Relaxed structures: TaFe6Ga

In TaFe6Ga, every Ga atom was replaced by Al, Zn, Cd or In. Each began in the structure of TaFe6Ga, and the atoms and the lattice relaxed within its symmetry.

TaFe6Cd (P4/mmm), held on the lattice of TaFe6Ga, spin-polarized, relaxed in PBEsol (VASP):
{"group": "P4/mmm", "cell": {"a": 3.55, "c": 7.591}, "sites": [["Cd", "1b", 0, 0, 0.5], ["Fe", "1c", 0.5, 0.5, 0], ["Fe", "1d", 0.5, 0.5, 0.5], ["Fe", "4i", 0, 0.5, 0.2518], ["Ta", "1a", 0, 0, 0]]}
